Relaxed structures: Ni(001) on ThO2(111) (fluorite structure)

The metal film is strained to fit the substrate, and the learned potential PET-MAD placed it. DFT then relaxed the substrate's upper half and the film's two nearest planes, with the rest of the film rigid.

The interface (64 Ni, 42 O and 21 Th atoms), relaxed in r2SCAN+rVV10:
127
Lattice="5.9258 3.4213 0 -3.9505 13.685 0 0 0 26.0706" pbc="T T F"
O -0.001 2.281 5.5
O 3.949 2.281 5.5
O 1.974 5.703 5.5
O -0.001 9.124 5.5
O 3.949 9.124 5.5
O -1.977 12.545 5.5
O 1.974 12.545 5.5
Th 1.973 1.142 6.263
Th -0.002 4.563 6.263
Th 3.948 4.563 6.263
Th -1.977 7.984 6.263
Th 1.973 7.984 6.263
Th -0.002 11.405 6.263
Th 1.973 14.827 6.263
O 1.974 3.421 7.082
O 5.925 3.421 7.082
O -0.001 6.842 7.082
O 3.949 6.842 7.082
O -1.977 10.264 7.082
O 1.974 10.264 7.082
O -0.001 13.685 7.082
O 1.975 1.14 8.637
O 0 4.561 8.637
O 3.95 4.561 8.637
O -1.975 7.982 8.637
O 1.975 7.982 8.637
O 0 11.404 8.637
O 1.975 14.825 8.637
Th 0 0 9.46
Th 1.975 3.421 9.46
Th 0 6.843 9.46
Th 3.95 6.843 9.46
Th -1.975 10.264 9.46
Th 1.975 10.264 9.46
Th 0 13.685 9.46
O 0.009 2.285 10.25
O 1.959 5.699 10.293
O 0.013 9.121 10.287
O 3.948 9.137 10.265
O -1.965 12.535 10.266
O 1.98 12.556 10.286
O -0.01 15.954 10.292
O 3.947 6.853 11.821
O -3.942 13.677 11.823
O 1.983 3.424 11.882
O -0.017 6.862 11.894
O -1.947 10.238 11.884
O 1.966 10.303 11.885
O 0.008 13.662 11.894
Th 0.007 2.285 12.628
Th 3.954 2.293 12.715
Th 1.986 5.699 12.715
Th 0.022 9.118 12.714
Th 3.959 9.11 12.652
Th -1.982 12.559 12.653
Th 1.981 12.566 12.713
O 4.005 4.594 13.362
O 2.036 7.977 13.413
O 1.999 14.88 13.419
O -0.071 4.541 13.451
O -2.025 14.772 13.459
O -2.022 8.021 13.642
O 0.006 11.348 13.642
Ni 4.505 4.894 15.245
Ni 1.046 0.899 15.259
Ni -0.682 3.901 15.257
Ni 2.793 7.906 15.262
Ni -1.848 9.216 15.327
Ni 3.487 10.29 15.327
Ni 1.123 10.914 15.325
Ni -1.204 11.574 15.329
Ni 2.31 15.592 15.265
Ni 1.666 3.255 15.525
Ni -0.067 6.247 15.495
Ni 0.498 8.574 15.546
Ni 1.737 13.269 15.541
Ni -0.562 13.944 15.489
Ni 3.955 2.579 15.591
Ni 2.224 5.575 15.592
Ni 0.108 2.355 17.066
Ni 5.51 3.466 17.086
Ni 3.771 6.479 17.085
Ni -0.986 7.708 17.14
Ni 4.3 8.788 17.079
Ni 2.015 9.47 17.103
Ni -0.363 10.064 17.127
Ni -2.655 10.713 17.102
Ni 2.597 11.779 17.126
Ni 0.246 12.419 17.138
Ni -2.101 13.032 17.079
Ni 2.452 1.71 17.156
Ni 3.135 4.103 17.181
Ni 0.721 4.707 17.156
Ni 1.396 7.093 17.173
Ni 0.902 14.787 17.171
Ni 1.007 0.879 18.895
Ni 3.97 2.59 18.895
Ni 1.625 3.232 18.895
Ni -0.721 3.873 18.895
Ni 4.588 4.942 18.895
Ni 2.242 5.584 18.895
Ni -0.104 6.225 18.895
Ni 2.859 7.936 18.895
Ni 0.514 8.577 18.895
Ni -1.832 9.219 18.895
Ni 3.477 10.288 18.895
Ni 1.131 10.929 18.895
Ni -1.215 11.571 18.895
Ni 1.748 13.281 18.895
Ni -0.597 13.923 18.895
Ni 2.365 15.634 18.895
Ni 2.489 1.735 20.629
Ni 0.143 2.376 20.629
Ni 5.452 3.445 20.629
Ni 3.106 4.087 20.629
Ni 0.761 4.728 20.629
Ni 3.723 6.439 20.629
Ni 1.378 7.08 20.629
Ni -0.968 7.722 20.629
Ni 4.341 8.791 20.629
Ni 1.995 9.432 20.629
Ni -0.35 10.074 20.629
Ni -2.696 10.715 20.629
Ni 2.612 11.784 20.629
Ni 0.267 12.426 20.629
Ni -2.079 13.068 20.629
Ni 0.884 14.778 20.629

The substrate's slab alone (42 O and 21 Th atoms), relaxed in r2SCAN+rVV10:
63
Lattice="5.9258 3.4213 0 -3.9505 13.685 0 0 0 26.0706" pbc="T T F"
O -0.001 2.281 5.5
O 3.949 2.281 5.5
O 1.974 5.703 5.5
O -0.001 9.124 5.5
O 3.949 9.124 5.5
O -1.977 12.545 5.5
O 1.974 12.545 5.5
Th 1.973 1.142 6.263
Th -0.002 4.563 6.263
Th 3.948 4.563 6.263
Th -1.977 7.984 6.263
Th 1.973 7.984 6.263
Th -0.002 11.405 6.263
Th 1.973 14.827 6.263
O 1.974 3.421 7.082
O 5.925 3.421 7.082
O -0.001 6.842 7.082
O 3.949 6.842 7.082
O -1.977 10.264 7.082
O 1.974 10.264 7.082
O -0.001 13.685 7.082
O 1.975 1.14 8.637
O 0 4.561 8.637
O 3.95 4.561 8.637
O -1.975 7.982 8.637
O 1.975 7.982 8.637
O 0 11.404 8.637
O 1.975 14.825 8.637
Th 0 0 9.46
Th 1.975 3.421 9.46
Th 0 6.843 9.46
Th 3.95 6.843 9.46
Th -1.975 10.264 9.46
Th 1.975 10.264 9.46
Th 0 13.685 9.46
O 0 2.28 10.284
O 3.951 2.281 10.284
O 1.976 5.702 10.284
O 0 9.123 10.284
O 3.951 9.123 10.284
O -1.975 12.544 10.284
O 1.976 12.544 10.284
O 0.001 0.001 11.839
O 1.976 3.422 11.839
O 0.001 6.843 11.839
O 3.951 6.843 11.839
O -1.974 10.264 11.839
O 1.976 10.264 11.839
O 0.001 13.686 11.839
Th 0 2.282 12.657
Th 3.951 2.282 12.657
Th 1.975 5.703 12.657
Th 0 9.124 12.657
Th 3.951 9.124 12.657
Th -1.975 12.545 12.657
Th 1.976 12.545 12.657
O 1.976 1.141 13.42
O 0.001 4.563 13.42
O 3.952 4.563 13.42
O -1.974 7.984 13.42
O 1.976 7.984 13.42
O 0.001 11.405 13.42
O 1.976 14.826 13.42

The strained film alone (64 Ni atoms), relaxed in r2SCAN+rVV10:
64
Lattice="5.9258 3.4213 0 -3.9505 13.685 0 0 0 26.0706" pbc="T T F"
Ni 1.659 1.222 15.693
Ni 4.622 2.933 15.693
Ni 2.277 3.575 15.693
Ni -0.069 4.216 15.693
Ni 5.24 5.285 15.693
Ni 2.894 5.927 15.693
Ni 0.548 6.568 15.693
Ni -1.797 7.21 15.693
Ni 3.511 8.279 15.693
Ni 1.166 8.92 15.693
Ni -1.18 9.562 15.693
Ni 1.783 11.272 15.693
Ni -0.563 11.914 15.693
Ni -2.908 12.555 15.693
Ni 2.4 13.624 15.693
Ni 0.055 14.266 15.693
Ni 0.178 0.367 17.383
Ni 3.141 2.078 17.383
Ni 0.795 2.719 17.383
Ni 3.758 4.43 17.383
Ni 1.413 5.071 17.383
Ni -0.933 5.713 17.383
Ni 4.375 6.782 17.383
Ni 2.03 7.423 17.383
Ni -0.316 8.065 17.383
Ni 2.647 9.775 17.383
Ni 0.301 10.417 17.383
Ni -2.044 11.059 17.383
Ni 3.264 12.128 17.383
Ni 0.919 12.769 17.383
Ni -1.427 13.411 17.383
Ni 1.536 15.121 17.383
Ni 1.659 1.222 19.163
Ni 4.622 2.932 19.163
Ni 2.276 3.574 19.163
Ni -0.069 4.215 19.163
Ni 5.239 5.285 19.163
Ni 2.893 5.926 19.163
Ni 0.548 6.567 19.163
Ni -1.798 7.209 19.163
Ni 3.511 8.278 19.163
Ni 1.165 8.919 19.163
Ni -1.181 9.561 19.163
Ni 1.782 11.272 19.163
Ni -0.563 11.913 19.163
Ni -2.909 12.555 19.163
Ni 2.4 13.624 19.163
Ni 0.054 14.265 19.163
Ni 0.177 0.366 20.896
Ni 3.14 2.077 20.896
Ni 0.795 2.719 20.896
Ni 3.758 4.429 20.896
Ni 1.412 5.071 20.896
Ni -0.934 5.712 20.896
Ni 4.375 6.781 20.896
Ni 2.029 7.423 20.896
Ni -0.316 8.064 20.896
Ni 2.647 9.775 20.896
Ni 0.301 10.416 20.896
Ni -2.045 11.058 20.896
Ni 3.264 12.127 20.896
Ni 0.918 12.768 20.896
Ni -1.427 13.41 20.896
Ni 1.536 15.12 20.896
